Relaxed structures from a DFT study of interstitial Si in W5Si3 (I4/mcm)

They can include metastable forms and reference structures, such as a clean host or a free molecule. Learned potentials proposed many of the starting structures, and made any amorphous part.

A periodic cell (48 Si and 80 W atoms), relaxed in r2SCAN:
128
Lattice="9.6182 -9.6182 0 -9.6182 -9.6182 0 9.6182 0 -9.881" pbc="T T T"
Si 4.809 -14.427 -8.646
W 9.618 -14.427 -8.646
Si 0 -9.618 -8.646
W 4.809 -9.618 -8.646
Si 9.618 -9.618 -8.646
W 14.427 -9.618 -8.646
Si 4.809 -4.809 -8.646
W 9.618 -4.809 -8.646
Si 6.423 -17.622 -7.411
W 8.891 -17.086 -7.411
W 6.959 -15.154 -7.411
W 2.659 -13.701 -7.411
W 12.277 -13.701 -7.411
Si 8.004 -12.813 -7.411
W 5.536 -12.277 -7.411
W 0.727 -11.768 -7.411
W 10.345 -11.768 -7.411
Si 3.195 -11.232 -7.411
Si 12.813 -11.232 -7.411
W 7.468 -10.345 -7.411
W 2.15 -8.892 -7.411
W 11.768 -8.892 -7.411
Si 6.423 -8.004 -7.411
W 8.892 -7.468 -7.411
W 4.082 -6.959 -7.411
W 13.701 -6.959 -7.411
Si 1.614 -6.423 -7.411
Si 11.232 -6.423 -7.411
W 6.959 -5.536 -7.411
Si 8.004 -3.195 -7.411
W 5.536 -2.659 -7.411
W 7.468 -0.727 -7.411
Si 4.809 -14.427 -6.176
W 9.618 -14.427 -6.176
Si 0 -9.618 -6.176
W 4.809 -9.618 -6.176
Si 9.618 -9.618 -6.176
W 14.427 -9.618 -6.176
Si 4.809 -4.809 -6.176
W 9.618 -4.809 -6.176
W 5.536 -16.578 -4.941
W 2.659 -15.154 -4.941
W 6.959 -13.701 -4.941
Si 1.614 -12.813 -4.941
W 4.082 -12.277 -4.941
W -0.727 -11.768 -4.941
W 8.892 -11.768 -4.941
Si 6.423 -11.232 -4.941
W 2.15 -10.345 -4.941
W 11.768 -10.345 -4.941
W -2.15 -8.892 -4.941
W 7.468 -8.892 -4.941
Si 3.195 -8.004 -4.941
Si 12.813 -8.004 -4.941
W 0.727 -7.468 -4.941
W 10.345 -7.468 -4.941
W 5.536 -6.959 -4.941
Si -1.614 -6.423 -4.941
Si 8.004 -6.423 -4.941
W 2.659 -5.536 -4.941
W 6.959 -4.082 -4.941
Si 1.614 -3.195 -4.941
W 4.082 -2.659 -4.941
Si 6.423 -1.614 -4.941
W 0 -14.427 -3.705
Si 4.809 -14.427 -3.705
W -4.809 -9.618 -3.705
Si 0 -9.618 -3.705
W 4.809 -9.618 -3.705
Si 9.618 -9.618 -3.705
W 0 -4.809 -3.705
Si 4.809 -4.809 -3.705
W 2.15 -18.51 -2.47
W 4.082 -16.578 -2.47
Si 1.614 -16.042 -2.47
W 2.659 -13.701 -2.47
Si -1.614 -12.813 -2.47
Si 8.004 -12.813 -2.47
W -4.082 -12.277 -2.47
W 5.536 -12.277 -2.47
W 0.727 -11.768 -2.47
Si 3.195 -11.232 -2.47
W -2.15 -10.345 -2.47
W 7.468 -10.345 -2.47
W 2.15 -8.892 -2.47
Si -3.195 -8.004 -2.47
Si 6.423 -8.004 -2.47
W -0.727 -7.468 -2.47
W 8.892 -7.468 -2.47
W 4.082 -6.959 -2.47
Si 1.614 -6.423 -2.47
W -2.659 -5.536 -2.47
W 6.959 -5.536 -2.47
W 2.659 -4.082 -2.47
W 0.727 -2.15 -2.47
Si 3.195 -1.614 -2.47
W 0 -14.427 -1.235
Si 4.809 -14.427 -1.235
W -4.809 -9.618 -1.235
Si 0 -9.618 -1.235
W 4.809 -9.618 -1.235
Si 9.618 -9.618 -1.235
W 0 -4.809 -1.235
Si 4.809 -4.809 -1.235
W 0.727 -17.086 0
Si -1.614 -16.042 0
W 2.659 -15.154 0
W -2.659 -13.701 0
Si 1.614 -12.813 0
W -5.536 -12.277 0
W 4.082 -12.277 0
W -0.727 -11.768 0
Si -3.195 -11.232 0
Si 6.423 -11.232 0
W -7.468 -10.345 0
W 2.15 -10.345 0
W -2.15 -8.892 0
W 7.468 -8.892 0
Si -6.423 -8.004 0
Si 3.195 -8.004 0
W 0.727 -7.468 0
W -4.082 -6.959 0
W 5.536 -6.959 0
Si -1.614 -6.423 0
W 2.659 -5.536 0
W -2.659 -4.082 0
Si 1.614 -3.195 0
W -0.727 -2.15 0

A periodic cell (49 Si and 80 W atoms), relaxed in r2SCAN:
129
Lattice="9.6182 -9.6182 0 -9.6182 -9.6182 0 9.6182 0 -9.881" pbc="T T T"
W 13.705 -12.262 -9.858
Si 16.041 -11.209 -9.876
W 11.781 -10.34 -9.858
Si 12.834 -8.004 -9.876
Si 11.239 -3.186 -9.864
W 7.474 -8.897 -9.829
W 10.401 -7.473 -9.755
W 5.529 -6.951 -9.828
Si 8.006 -6.421 -9.818
W 6.953 -4.025 -9.754
Si 4.738 -14.391 -8.705
W 9.633 -14.41 -8.677
Si 0.035 -9.688 -8.705
W 4.798 -9.627 -8.64
Si 9.618 -9.634 -8.613
W 14.42 -9.624 -8.65
Si 4.792 -4.807 -8.613
W 9.618 -4.808 -8.626
W 9.024 -17.16 -7.72
W 6.884 -15.023 -7.717
Si 6.442 -17.603 -7.559
W 2.652 -13.695 -7.4
W 12.272 -13.697 -7.405
Si 8.01 -12.798 -7.413
W 5.526 -12.277 -7.416
W 0.731 -11.774 -7.399
W 10.347 -11.772 -7.405
Si 3.191 -11.235 -7.396
Si 12.816 -11.228 -7.388
W 7.457 -10.355 -7.395
W 2.149 -8.9 -7.415
W 11.781 -8.898 -7.391
Si 6.416 -8.01 -7.397
W 8.885 -7.467 -7.379
W 4.071 -6.969 -7.395
W 13.71 -6.946 -7.437
Si 1.629 -6.415 -7.415
Si 11.244 -6.419 -7.377
W 6.959 -5.541 -7.379
Si 8.007 -3.181 -7.377
W 5.528 -2.645 -7.391
W 7.481 -0.715 -7.436
Si 4.826 -14.426 -6.197
W 9.612 -14.433 -6.188
Si -0.001 -9.598 -6.196
W 4.803 -9.623 -6.167
Si 9.616 -9.627 -6.166
W 14.456 -9.588 -6.182
Si 4.798 -4.81 -6.166
W 9.619 -4.807 -6.168
Si 7.837 -16.211 -5.984
W 5.502 -16.572 -4.947
W 2.668 -15.155 -4.942
W 7.006 -13.87 -4.942
Si 1.621 -12.805 -4.942
W 4.092 -12.293 -4.941
W -0.73 -11.757 -4.942
W 8.896 -11.783 -4.941
Si 6.431 -11.298 -4.941
W 11.777 -10.355 -4.942
W 2.133 -10.334 -4.942
W -2.146 -8.922 -4.938
W 7.455 -8.906 -4.942
Si 3.128 -7.995 -4.942
Si 12.809 -8.012 -4.941
W 10.355 -7.472 -4.942
W 0.557 -7.42 -4.941
W 5.52 -6.97 -4.941
Si 7.998 -6.428 -4.942
W 2.643 -5.53 -4.942
W 6.954 -4.07 -4.941
Si 1.601 -3.207 -4.94
W 4.072 -2.649 -4.941
Si 6.415 -1.616 -4.942
Si -1.79 -6.592 -3.898
W 0.001 -14.425 -3.716
Si 4.828 -14.428 -3.687
W -4.78 -9.587 -3.701
Si -0.001 -9.599 -3.687
W 4.803 -9.623 -3.716
Si 9.616 -9.627 -3.717
W -0.009 -4.816 -3.696
Si 4.798 -4.81 -3.717
W 2.162 -18.516 -2.493
Si 1.627 -16.038 -2.507
W 2.652 -13.695 -2.485
Si -1.612 -12.8 -2.506
Si 8.011 -12.796 -2.469
W -4.09 -12.264 -2.492
W 5.526 -12.277 -2.468
W 0.73 -11.774 -2.484
Si 3.191 -11.235 -2.488
W 7.457 -10.354 -2.488
W 2.149 -8.9 -2.467
Si 6.415 -8.01 -2.486
W 8.885 -7.467 -2.505
W 4.071 -6.969 -2.488
Si 1.628 -6.415 -2.47
W 6.958 -5.541 -2.504
W 2.654 -4.079 -2.479
W 0.729 -2.154 -2.479
Si 3.198 -1.61 -2.496
W 4.092 -16.563 -2.447
W -2.138 -10.335 -2.446
Si -3.178 -7.984 -2.321
W -0.597 -7.542 -2.167
W -2.734 -5.401 -2.163
W 0 -14.426 -1.257
Si 9.619 -9.634 -1.271
Si 4.792 -4.807 -1.27
Si 4.737 -14.391 -1.179
Si 0.034 -9.688 -1.179
W -4.817 -9.624 -1.233
W 4.799 -9.628 -1.244
W 0.015 -4.792 -1.207
W 0.783 -17.091 -0.129
Si -1.613 -16.038 -0.065
W -2.665 -13.643 -0.128
W 7.475 -8.896 -0.054
W 5.529 -6.951 -0.054
W 2.647 -15.159 -0.001
Si 1.621 -12.805 -0.02
W -5.532 -12.263 -0.025
W -0.733 -11.778 -0.002
Si -3.196 -11.21 -0.007
W -7.455 -10.339 -0.025
Si -6.402 -8.003 -0.007
W 2.647 -5.541 -0.001
W -0.733 -2.16 -0.001

A periodic cell (49 Si and 80 W atoms), relaxed in r2SCAN:
129
Lattice="9.6182 -9.6182 0 -9.6182 -9.6182 0 9.6182 0 -9.881" pbc="T T T"
Si 7.998 -16.046 -9.87
W 6.942 -13.69 -9.871
Si 11.231 -12.808 -9.872
W 13.71 -12.264 -9.877
W 8.873 -11.771 -9.864
Si 16.115 -11.25 -9.864
W 11.769 -10.342 -9.865
W 7.455 -8.904 -9.867
W 17.116 -8.906 -9.853
Si 12.824 -8.005 -9.875
W 15.163 -6.958 -9.876
W 9.083 -2.157 -9.859
Si 3.235 -7.923 -9.764
Si 8.011 -6.421 -9.808
W 9.698 -4.748 -8.663
Si 4.785 -14.404 -8.647
W 9.626 -14.439 -8.648
Si 1.946 -11.565 -8.647
Si 0.072 -9.69 -8.647
W 4.747 -9.698 -8.631
Si 9.615 -9.616 -8.647
W 14.439 -9.627 -8.645
Si 4.809 -4.809 -8.647
Si 6.42 -8.011 -7.485
Si 7.923 -3.235 -7.53
Si 6.427 -17.616 -7.424
W 8.905 -17.117 -7.44
W 6.958 -15.164 -7.418
W 2.678 -13.659 -7.385
W 12.264 -13.71 -7.416
Si 8.004 -12.825 -7.418
W 5.563 -12.275 -7.408
W 10.341 -11.769 -7.428
Si 12.808 -11.232 -7.421
W 7.471 -10.333 -7.405
W 2.156 -9.082 -7.435
W 11.771 -8.873 -7.429
W 8.903 -7.455 -7.426
W 4.099 -6.967 -7.4
W 13.69 -6.942 -7.422
Si 1.631 -6.497 -7.43
Si 11.234 -6.385 -7.396
W 6.959 -5.551 -7.405
W 5.517 -2.653 -7.413
W 7.479 -0.736 -7.386
W 0.433 -11.813 -6.97
Si 3.291 -11.264 -6.877
Si 4.814 -14.419 -6.171
W 9.628 -14.445 -6.193
Si 9.617 -9.607 -6.198
W 14.429 -9.612 -6.188
Si 4.811 -4.815 -6.184
W 9.566 -4.786 -6.166
Si -0.032 -9.572 -6.114
W 4.885 -9.561 -6.15
W 5.54 -16.566 -4.963
Si 8.007 -16.057 -4.975
W 6.965 -13.707 -4.95
Si 11.229 -12.826 -4.976
W 8.877 -11.775 -4.991
W 11.767 -10.354 -5.005
Si 12.821 -7.982 -5.006
W 10.341 -7.443 -4.969
W 2.659 -5.572 -4.989
W 4.07 -2.665 -4.967
W 2.65 -15.142 -4.932
Si 6.433 -11.23 -4.93
W -2.172 -8.896 -4.928
W 7.473 -8.887 -4.939
Si 3.2 -8.019 -4.945
W 0.739 -7.471 -4.936
W 5.539 -6.955 -4.921
Si 7.992 -6.426 -4.927
W 6.94 -4.085 -4.907
Si 6.379 -1.614 -4.947
Si 1.624 -12.802 -4.849
W 4.141 -12.304 -4.819
W 2.126 -10.309 -4.808
W -0.825 -11.754 -4.724
Si 9.597 -9.598 -3.759
W -0.02 -14.421 -3.695
Si 4.823 -14.444 -3.689
W -4.816 -9.599 -3.717
Si -0.021 -9.597 -3.653
W 4.824 -9.605 -3.681
W -0.014 -4.825 -3.732
Si 4.826 -4.824 -3.724
W 2.135 -18.412 -2.689
W 2.685 -4.142 -2.594
W 0.69 -2.127 -2.604
Si 3.183 -1.625 -2.563
W 4.085 -16.558 -2.506
Si 1.614 -15.998 -2.466
Si 8.018 -12.819 -2.467
W -4.095 -12.269 -2.481
W 7.471 -10.358 -2.477
Si -3.193 -7.992 -2.486
W -0.732 -7.473 -2.474
W 8.896 -7.446 -2.485
W 4.088 -6.966 -2.462
Si 1.611 -6.434 -2.483
W -2.664 -5.54 -2.491
W 6.947 -5.541 -2.45
W 2.665 -13.689 -2.446
Si -1.637 -12.822 -2.406
W 5.571 -12.278 -2.423
W 0.734 -11.768 -2.408
Si 3.207 -11.23 -2.437
W -2.176 -10.341 -2.443
W 2.156 -8.878 -2.421
Si 6.438 -8.008 -2.438
Si 9.571 -9.587 -1.298
W -0.058 -4.886 -1.263
W -0.007 -14.43 -1.225
Si 4.815 -14.429 -1.229
W -4.832 -9.566 -1.247
Si -0.012 -9.618 -1.214
W 4.827 -9.629 -1.22
Si 4.8 -4.814 -1.242
Si 1.645 -3.293 -0.535
W -7.424 -10.051 -0.443
W 0.735 -17.097 -0.027
W 2.652 -15.135 0
W -5.578 -12.297 -0.028
Si -3.234 -11.235 -0.016
W 0.714 -7.472 -0.007
W -4.068 -6.959 -0.007
W 2.657 -5.564 -0.005
W -2.652 -4.1 -0.012

A periodic cell (49 Si and 80 W atoms), relaxed in r2SCAN:
129
Lattice="9.6182 -9.6182 0 -9.6182 -9.6182 0 9.6182 0 -9.881" pbc="T T T"
W 10.36 -17.086 -9.858
Si 8.007 -16.04 -9.859
W 6.961 -13.687 -9.858
Si 11.233 -12.814 -9.86
W 17.073 -8.888 -9.863
W 15.159 -6.974 -9.863
Si 6.414 -11.222 -9.784
Si 3.207 -8.015 -9.784
Si 9.637 -9.628 -8.659
W 14.424 -9.623 -8.674
Si 4.8 -4.791 -8.659
W 9.602 -4.827 -8.656
Si 4.804 -14.447 -8.647
W 9.617 -14.429 -8.637
Si -0.018 -9.624 -8.647
W 4.764 -9.665 -8.525
Si 6.581 -7.847 -8.121
Si 3.01 -11.419 -7.991
Si 6.42 -17.627 -7.418
W 8.894 -17.093 -7.404
W 6.954 -15.153 -7.404
W 2.649 -13.771 -7.403
W 12.276 -13.708 -7.409
Si 7.975 -12.797 -7.397
W 5.443 -12.306 -7.397
W 0.657 -11.78 -7.403
W 10.339 -11.771 -7.409
Si 12.81 -11.237 -7.422
W 7.516 -10.299 -7.411
W 2.123 -8.986 -7.397
W 11.776 -8.902 -7.415
W 8.93 -7.487 -7.416
W 13.692 -6.98 -7.415
W 4.129 -6.912 -7.411
Si 1.631 -6.454 -7.397
Si 11.22 -6.444 -7.405
W 6.942 -5.498 -7.416
Si 7.984 -3.208 -7.405
W 5.526 -2.653 -7.415
W 7.449 -0.737 -7.415
Si 4.803 -14.458 -6.17
W 9.618 -14.428 -6.178
Si 4.014 -10.415 -6.196
Si -0.029 -9.625 -6.17
Si 9.638 -9.624 -6.164
W 14.425 -9.621 -6.18
W 5.664 -8.765 -6.186
Si 4.804 -4.79 -6.164
W 9.609 -4.82 -6.175
Si 6.402 -11.191 -5.08
Si 3.237 -8.027 -5.08
Si 1.614 -12.815 -4.963
W 5.54 -16.594 -4.949
Si 8.005 -16.042 -4.948
W 2.65 -15.167 -4.919
W 6.955 -13.684 -4.943
W -0.739 -11.779 -4.919
W 8.871 -11.763 -4.933
W 11.786 -10.351 -4.943
W -2.165 -8.889 -4.949
Si 12.815 -8.014 -4.946
W 0.745 -7.473 -4.943
W 10.341 -7.468 -4.908
Si 7.999 -6.429 -4.939
W 2.666 -5.557 -4.933
W 6.96 -4.088 -4.908
Si 1.613 -3.197 -4.942
W 4.078 -2.642 -4.943
Si 6.414 -1.614 -4.946
W 4.106 -12.4 -4.819
W 2.028 -10.323 -4.819
W 7.67 -8.923 -4.719
W 5.506 -6.759 -4.719
W 4.8 -9.628 -3.842
Si 4.824 -14.474 -3.686
W -0.004 -14.433 -3.701
W -4.809 -9.619 -3.682
Si -0.045 -9.605 -3.686
W -0.001 -4.811 -3.712
Si 9.701 -9.649 -3.65
Si 4.78 -4.727 -3.65
W 2.173 -18.485 -2.482
W 4.049 -16.593 -2.514
Si 1.606 -16.037 -2.463
W 2.638 -13.712 -2.452
Si -1.609 -12.823 -2.463
Si 8.007 -12.825 -2.487
W -4.056 -12.255 -2.482
W 0.716 -11.791 -2.452
Si 3.192 -11.237 -2.504
W -2.164 -10.38 -2.514
Si -3.195 -8.006 -2.459
Si 6.423 -8.005 -2.495
W -0.726 -7.467 -2.49
Si 1.603 -6.422 -2.487
W -2.657 -5.536 -2.49
W 2.645 -4.089 -2.467
W 0.722 -2.165 -2.467
Si 3.19 -1.62 -2.459
W 5.55 -12.279 -2.45
W 7.48 -10.376 -2.418
W 2.149 -8.878 -2.45
W 8.91 -7.448 -2.405
W 4.052 -6.948 -2.418
W 6.981 -5.518 -2.405
Si 4.784 -14.389 -1.258
Si 0.039 -9.645 -1.258
W 4.808 -9.621 -1.287
W 0.004 -14.425 -1.221
W -4.81 -9.621 -1.197
Si 9.59 -9.607 -1.231
W -0.004 -4.814 -1.239
Si 4.821 -4.839 -1.231
W -5.494 -12.33 -0.115
W -7.52 -10.304 -0.115
W -2.082 -8.96 -0.149
W -4.149 -6.893 -0.149
Si -1.63 -6.441 -0.052
W 2.648 -15.159 -0.002
W 4.076 -12.268 -0.002
W -0.73 -11.781 -0.002
Si 6.417 -11.234 -0.004
W 2.161 -10.352 -0.002
Si 3.195 -8.012 -0.004
W 0.727 -7.471 -0.022
W 2.645 -5.546 -0.006
W -2.661 -4.083 -0.022
Si 1.614 -3.196 -0.014
W -0.736 -2.166 -0.006

A periodic cell (49 Si and 80 W atoms), relaxed in r2SCAN:
129
Lattice="9.6182 -9.6182 0 -9.6182 -9.6182 0 9.6182 0 -9.881" pbc="T T T"
W 4.072 -12.28 -9.866
W 8.872 -11.764 -9.88
W 11.784 -10.339 -9.872
Si 3.178 -8.006 -9.874
W 12.29 -5.532 -9.851
W 6.961 -4.093 -9.875
Si 11.237 -3.192 -9.871
W 7.485 -8.927 -9.751
W 5.47 -6.931 -9.762
Si 7.987 -6.434 -9.793
W 10.436 -7.482 -9.668
Si 4.785 -14.411 -8.668
W 9.625 -14.41 -8.676
Si 0.015 -9.638 -8.704
W 14.427 -9.637 -8.662
W 4.787 -9.63 -8.625
Si 9.632 -9.638 -8.597
Si 4.788 -4.791 -8.632
W 9.631 -4.814 -8.639
W 7.476 -0.823 -7.633
Si 6.428 -17.611 -7.508
W 8.921 -17.109 -7.549
W 6.925 -15.093 -7.539
W 2.664 -13.695 -7.394
W 12.275 -13.696 -7.435
Si 8 -12.802 -7.427
W 5.523 -12.27 -7.407
W 0.715 -11.789 -7.429
W 10.343 -11.763 -7.418
Si 3.173 -11.228 -7.382
Si 12.805 -11.243 -7.429
W 7.455 -10.358 -7.365
W 2.14 -8.878 -7.421
W 11.787 -8.894 -7.387
Si 6.405 -8.006 -7.38
W 8.877 -7.468 -7.352
W 4.04 -6.957 -7.367
W 13.706 -6.966 -7.426
Si 1.593 -6.416 -7.411
Si 11.248 -6.414 -7.35
W 6.946 -5.546 -7.389
Si 7.998 -3.237 -7.41
W 5.526 -2.677 -7.449
Si 4.811 -14.421 -6.186
W 9.669 -14.35 -6.207
W 14.444 -9.669 -6.191
Si 0.04 -9.648 -6.242
W 4.785 -9.607 -6.164
Si 9.623 -9.618 -6.158
Si 4.796 -4.806 -6.173
W 9.618 -4.806 -6.169
Si 7.966 -15.945 -5.482
W -2.201 -9.183 -5.387
Si 3.226 -17.619 -4.96
W 5.571 -16.556 -4.973
W -0.742 -11.757 -4.971
W 8.897 -11.764 -4.951
W 2.645 -5.517 -4.956
W 4.061 -2.658 -4.95
W 2.669 -15.164 -4.935
W 6.955 -13.673 -4.948
Si 1.614 -12.808 -4.933
W 4.066 -12.277 -4.939
Si 6.405 -11.231 -4.938
W 2.113 -10.33 -4.916
W 11.774 -10.332 -4.93
W 7.461 -8.893 -4.928
Si 3.114 -7.986 -4.927
W 0.529 -7.461 -4.921
W 10.357 -7.464 -4.927
W 5.52 -6.971 -4.941
Si 7.998 -6.427 -4.935
W 6.959 -4.1 -4.944
Si 1.6 -3.197 -4.871
Si 6.376 -1.693 -4.827
W -0.015 -14.415 -3.711
Si 4.826 -14.45 -3.71
W 4.791 -9.609 -3.709
Si 9.614 -9.619 -3.71
W -4.753 -9.536 -3.694
Si -0.079 -9.545 -3.71
Si -1.955 -7.669 -3.71
W -0.088 -4.871 -3.726
Si 4.802 -4.808 -3.71
Si 1.688 -6.382 -2.592
W 2.14 -18.521 -2.469
W 4.049 -16.579 -2.472
Si 1.607 -16.029 -2.482
W 2.653 -13.69 -2.481
Si 7.995 -12.85 -2.459
Si -1.638 -12.738 -2.493
W -4.106 -12.268 -2.463
W 5.54 -12.293 -2.485
W 0.706 -11.737 -2.503
Si 3.184 -11.237 -2.487
W 7.459 -10.362 -2.493
W -2.163 -10.153 -2.499
Si 6.421 -8.004 -2.484
W 8.888 -7.466 -2.492
W 4.095 -6.964 -2.476
W 6.966 -5.525 -2.479
W 2.652 -4.066 -2.469
W 0.708 -2.162 -2.49
Si 3.191 -1.606 -2.549
W 2.133 -8.882 -2.449
W -2.686 -5.576 -2.447
W -0.441 -7.423 -2.033
Si -3.297 -7.972 -1.938
W -0.017 -14.409 -1.256
W 4.8 -9.623 -1.251
Si 9.612 -9.629 -1.261
Si 4.797 -14.434 -1.234
W -4.892 -9.675 -1.213
Si 0.025 -9.664 -1.177
W 0.045 -4.831 -1.229
Si 4.801 -4.802 -1.247
W 0.734 -17.079 -0.055
W -2.667 -13.664 -0.053
Si 6.408 -11.254 -0.07
W 7.462 -8.882 -0.068
Si -1.618 -16.028 -0.039
W 2.646 -15.147 -0.013
Si 1.604 -12.797 -0.038
W 4.071 -12.288 -0.025
Si -3.207 -11.216 -0.009
W -7.479 -10.348 -0.002
Si 3.232 -8.003 -0.01
W 5.541 -6.952 -0.03
W -0.729 -2.174 -0.032
